Relaxed crystal structures

TlHf5N4 (R-3m), relaxed in r2SCAN:
{"group": "R-3m", "cell": {"a": 3.208, "c": 46.083}, "sites": [["Tl", "3a", 0, 0, 0], ["Hf", "3b", 0, 0, 0.5], ["Hf", "6c", 0, 0, 0.1094], ["Hf", "6c", 0, 0, 0.2794], ["N", "6c", 0, 0, 0.1952], ["N", "6c", 0, 0, 0.4153]]}

AcHf2N3 (Immm), relaxed in r2SCAN:
{"group": "Immm", "cell": {"a": 3.532, "b": 4.422, "c": 11.394}, "sites": [["Ac", "2a", 0, 0, 0], ["Hf", "4i", 0, 0, 0.3145], ["N", "2c", 0.5, 0.5, 0], ["N", "4j", 0.5, 0, 0.1964]]}

Hf4TiN5 (R-3m), relaxed in r2SCAN:
{"group": "R-3m", "cell": {"a": 3.169, "c": 38.636}, "sites": [["Hf", "6c", 0, 0, 0.2005], ["Hf", "6c", 0, 0, 0.3973], ["Ti", "3a", 0, 0, 0], ["N", "3b", 0, 0, 0.5], ["N", "6c", 0, 0, 0.0983], ["N", "6c", 0, 0, 0.302]]}

Hf5ZrN5 (C2/m), relaxed in r2SCAN:
{"group": "C2/m", "cell": {"a": 10.1, "b": 4.577, "c": 6.377, "beta": 108.61}, "sites": [["Hf", "2a", 0, 0, 0], ["Hf", "4i", 0.3309, 0, 0.168], ["Hf", "4i", 0.3316, 0, 0.6646], ["Zr", "2c", 0, 0, 0.5], ["N", "2d", 0, 0.5, 0.5], ["N", "4i", 0.1686, 0, 0.8357], ["N", "4i", 0.1712, 0, 0.3354]]}
